Relaxed structures: P63/mmc MoTe2(0001) on P6322 SrTa4O11(11-20)

12 cells of MoTe2(0001) on 1 of SrTa4O11(11-20), with [1-210] along [1-100]; the film is strained by +1.7% and +0.5% in the plane and −0.8% along its normal. The learned potential PET-MAD placed the film on the substrate, for up to three pairs of terminations. DFT then relaxed up to 6 Å on each side of the interface, with the rest of the substrate held and the rest of the film rigid, and the same atoms of each slab alone.

The interface (Mo48O132Sr12Ta48Te96), relaxed in r2SCAN+rVV10:
336
Lattice="10.8139 0 0 0 12.3488 0 0 0 60.48" pbc="T T F"
O 3.034 1.446 7.213
O 7.764 10.899 7.223
O 5.403 0.011 7.399
O 7.878 1.893 7.861
O 2.921 10.464 7.853
Ta 7.198 0.058 8.011
Ta 3.606 12.294 8.008
O 10.513 1.784 8.116
O 0.29 10.561 8.117
O 4.677 6.081 8.544
O 6.131 6.282 8.544
Ta 10.812 12.347 8.67
Sr 1.909 3.191 8.751
Sr 8.897 9.162 8.754
O 1.829 5.723 8.975
O 8.98 6.63 8.976
O 1.825 0.331 9.093
Ta 8.982 2.963 9.083
Ta 1.829 9.385 9.081
O 8.982 12.02 9.096
O 10.422 4.271 9.229
O 0.389 8.081 9.232
O 7.725 4.205 9.73
O 3.087 8.144 9.728
Ta 0 6.174 9.848
O 4.077 0.044 9.871
O 6.719 12.306 9.865
Ta 3.485 6.133 10.086
Ta 7.327 6.217 10.082
O 3.441 4.222 10.532
O 7.37 8.127 10.533
O 0 0.001 10.642
O 8.927 1.939 10.604
O 1.886 10.41 10.602
O 5.405 6.172 10.843
Ta 2.024 0.119 11.115
O 2.285 1.959 11.127
O 8.523 10.393 11.129
Ta 8.79 12.232 11.118
O 9.541 6.093 11.343
O 1.274 6.252 11.342
Ta 5.405 0 11.384
O 5.061 1.904 11.551
O 5.751 10.444 11.553
O 7.214 0.491 12.14
O 7.265 5.723 12.094
O 3.548 6.63 12.094
O 3.598 11.859 12.143
Sr 7.221 3.14 12.176
Ta 3.632 3.153 12.173
Sr 3.59 9.212 12.177
Ta 7.178 9.194 12.173
O 5.079 4.232 12.821
O 5.731 8.118 12.822
O 1.329 0.021 12.883
O 9.483 12.33 12.885
Ta 5.407 6.174 13.022
O 2.337 4.266 13.096
O 8.477 8.082 13.096
Ta 1.935 6.174 13.252
Ta 8.879 6.174 13.252
O 5.407 0 13.718
O 3.406 1.908 13.713
O 8.813 4.266 13.679
O 0 6.174 13.674
O 2 8.082 13.679
O 7.407 10.441 13.713
Ta 3.472 0 14.14
Ta 7.342 0 14.14
O 7.744 1.908 14.296
O 3.07 10.441 14.296
Ta 0 0 14.37
O 4.074 6.174 14.487
O 6.74 6.174 14.487
O 10.477 1.908 14.639
O 0.337 10.441 14.639
O 1.802 0.427 15.257
Sr 1.802 3.087 15.257
Ta 9.012 3.087 15.257
O 1.802 5.747 15.257
O 9.012 6.602 15.257
Ta 1.802 9.262 15.257
Sr 9.012 9.262 15.257
O 9.012 11.921 15.257
O 10.477 4.266 15.874
O 0.337 8.082 15.874
O 4.074 0 16.026
O 6.74 0 16.026
Ta 0 6.174 16.144
O 7.744 4.266 16.217
O 3.07 8.082 16.217
Ta 3.472 6.174 16.374
Ta 7.342 6.174 16.374
O 0 0 16.839
O 8.813 1.908 16.835
O 3.406 4.266 16.801
O 5.407 6.174 16.796
O 7.407 8.082 16.801
O 2 10.441 16.835
Ta 1.935 0 17.261
Ta 8.879 0 17.261
O 2.337 1.908 17.418
O 8.477 10.441 17.418
Ta 5.407 0 17.491
O 1.333 6.174 17.609
O 9.481 6.174 17.609
O 5.07 1.908 17.761
O 5.744 10.441 17.761
O 7.209 0.427 18.378
Ta 3.605 3.087 18.378
Sr 7.209 3.087 18.378
O 7.209 5.747 18.378
O 3.605 6.602 18.378
Sr 3.605 9.262 18.378
Ta 7.209 9.262 18.378
O 3.605 11.921 18.378
O 5.07 4.266 18.996
O 5.744 8.082 18.996
O 1.333 0 19.148
O 9.481 0 19.148
O 2.337 4.266 19.339
Ta 5.407 6.174 19.266
O 8.477 8.082 19.339
Ta 1.935 6.174 19.496
Ta 8.879 6.174 19.496
O 8.813 4.266 19.922
O 0 6.174 19.918
O 2 8.082 19.922
O 5.407 0 19.961
O 3.406 1.908 19.956
O 7.407 10.441 19.956
Ta 3.472 0 20.383
Ta 7.342 0 20.383
O 7.692 1.944 20.536
O 3.123 10.405 20.535
Ta -0.001 0 20.744
O 4.087 6.18 20.737
O 6.733 6.171 20.735
O 10.463 1.946 20.836
O 0.354 10.405 20.837
O 1.814 0.433 21.509
Sr 1.795 2.962 21.532
Ta 9.008 3.008 21.504
O 1.822 5.689 21.462
O 9.001 6.66 21.463
Ta 1.81 9.342 21.505
Sr 9.024 9.389 21.527
O 9 11.916 21.51
O 10.46 4.279 22.082
O 0.361 8.07 22.085
O 4.16 0.17 22.169
O 6.646 12.17 22.162
Ta 0.006 6.174 22.26
O 7.708 4.278 22.507
O 3.118 8.077 22.502
Ta 7.425 6.107 22.557
Ta 3.395 6.247 22.563
O 0.004 0 22.978
O 3.473 4.192 23.006
O 7.363 8.164 23.009
O 8.788 1.955 23.07
O 5.41 6.178 23.057
O 2.031 10.389 23.075
O 1.378 6.129 23.724
O 9.468 6.22 23.728
Ta 5.412 12.344 23.688
Ta 1.877 12.239 23.845
Ta 8.963 0.114 23.857
O 2.264 1.908 24.051
O 8.573 10.444 24.073
O 4.997 1.916 24.261
O 5.835 10.419 24.261
O 7.082 0.439 24.59
Ta 3.572 3.187 24.557
O 7.218 5.905 24.563
O 3.615 6.474 24.575
Ta 7.264 9.161 24.565
O 3.746 11.892 24.596
Sr 7.301 2.878 24.901
Sr 3.528 9.45 24.899
Ta 5.418 6.176 25.103
O 9.59 0.7 25.369
O 5.137 4.308 25.425
O 5.704 8.04 25.443
O 1.223 11.689 25.358
Ta 1.832 6.158 25.631
Ta 9.006 6.19 25.626
O 2.499 4.302 25.738
O 8.344 8.04 25.749
O 0.013 6.142 26.052
O 8.563 4.525 26.155
O 2.223 7.835 26.171
Te 5.463 6.147 28.425
Te 0.051 3.04 28.463
Te 3.66 2.998 28.526
Te 7.268 3.009 28.54
Te 0.064 9.257 28.476
Te 7.251 9.313 28.532
Te 1.865 12.333 28.523
Te 5.465 12.323 28.508
Te 9.069 12.306 28.525
Te 1.883 6.088 28.638
Te 9.052 6.207 28.644
Te 3.687 9.294 28.551
Mo 0.052 1.021 30.29
Mo 3.692 0.974 30.322
Mo 7.247 0.964 30.318
Mo 1.839 3.994 30.309
Mo 9.094 4.048 30.28
Mo 5.457 4.098 30.257
Mo 0.081 7.243 30.306
Mo 3.719 7.186 30.271
Mo 7.192 7.229 30.282
Mo 9.096 10.242 30.309
Mo 1.834 10.259 30.294
Mo 5.477 10.31 30.332
Te 1.889 6.134 32.048
Te 9.05 6.169 32.036
Te 0.039 3.046 32.104
Te 3.685 3.054 32.074
Te 7.261 3.068 32.05
Te 5.461 6.144 32.068
Te 0.072 9.249 32.114
Te 3.659 9.238 32.068
Te 7.271 9.249 32.094
Te 1.85 12.324 32.073
Te 5.47 12.331 32.133
Te 9.081 12.317 32.077
Te 0.06 0.996 35.563
Te 3.665 0.996 35.563
Te 7.269 0.996 35.563
Te 1.862 4.083 35.563
Te 5.467 4.083 35.563
Te 9.072 4.083 35.563
Te 0.06 7.17 35.563
Te 3.665 7.17 35.563
Te 7.269 7.17 35.563
Te 1.862 10.257 35.563
Te 5.467 10.257 35.563
Te 9.072 10.257 35.563
Mo 0.06 3.056 37.346
Mo 3.665 3.056 37.346
Mo 7.269 3.056 37.346
Mo 1.862 6.144 37.346
Mo 5.467 6.144 37.346
Mo 9.072 6.144 37.346
Mo 0.06 9.231 37.346
Mo 3.665 9.231 37.346
Mo 7.269 9.231 37.346
Mo 1.862 12.318 37.346
Mo 5.467 12.318 37.346
Mo 9.072 12.318 37.346
Te 0.058 0.995 39.129
Te 3.663 0.995 39.129
Te 7.268 0.995 39.129
Te 1.861 4.082 39.129
Te 5.465 4.082 39.129
Te 9.07 4.082 39.129
Te 0.058 7.169 39.129
Te 3.663 7.169 39.129
Te 7.268 7.169 39.129
Te 1.861 10.257 39.129
Te 5.465 10.257 39.129
Te 9.07 10.257 39.129
Te 0.058 3.059 42.626
Te 3.663 3.059 42.626
Te 7.268 3.059 42.626
Te 1.861 6.146 42.626
Te 5.465 6.146 42.626
Te 9.07 6.146 42.626
Te 0.058 9.233 42.626
Te 3.663 9.233 42.626
Te 7.268 9.233 42.626
Te 1.861 12.32 42.626
Te 5.465 12.32 42.626
Te 9.07 12.32 42.626
Mo 0.058 0.998 44.409
Mo 3.663 0.998 44.409
Mo 7.267 0.998 44.409
Mo 1.861 4.085 44.409
Mo 5.465 4.085 44.409
Mo 9.07 4.085 44.409
Mo 0.058 7.172 44.409
Mo 3.663 7.172 44.409
Mo 7.267 7.172 44.409
Mo 1.861 10.259 44.409
Mo 5.465 10.259 44.409
Mo 9.07 10.259 44.409
Te 0.06 3.059 46.191
Te 3.664 3.059 46.191
Te 7.269 3.059 46.191
Te 1.862 6.146 46.191
Te 5.466 6.146 46.191
Te 9.071 6.146 46.191
Te 0.06 9.233 46.191
Te 3.664 9.233 46.191
Te 7.269 9.233 46.191
Te 1.862 12.321 46.191
Te 5.466 12.321 46.191
Te 9.071 12.321 46.191
Te 0.064 0.983 49.586
Te 3.669 0.983 49.586
Te 7.273 0.983 49.586
Te 1.866 4.07 49.586
Te 5.471 4.07 49.586
Te 9.076 4.07 49.586
Te 0.064 7.157 49.586
Te 3.669 7.157 49.586
Te 7.273 7.157 49.586
Te 1.866 10.244 49.586
Te 5.471 10.244 49.586
Te 9.076 10.244 49.586
Mo 0.064 3.048 51.365
Mo 3.669 3.048 51.365
Mo 7.274 3.048 51.365
Mo 1.867 6.135 51.365
Mo 5.471 6.135 51.365
Mo 9.076 6.135 51.365
Mo 0.064 9.222 51.365
Mo 3.669 9.222 51.365
Mo 7.274 9.222 51.365
Mo 1.867 12.309 51.365
Mo 5.471 12.309 51.365
Mo 9.076 12.309 51.365
Te 0.065 0.984 53.144
Te 3.67 0.984 53.144
Te 7.274 0.984 53.144
Te 1.867 4.071 53.144
Te 5.472 4.071 53.144
Te 9.077 4.071 53.144
Te 0.065 7.159 53.144
Te 3.67 7.159 53.144
Te 7.274 7.159 53.144
Te 1.867 10.246 53.144
Te 5.472 10.246 53.144
Te 9.077 10.246 53.144
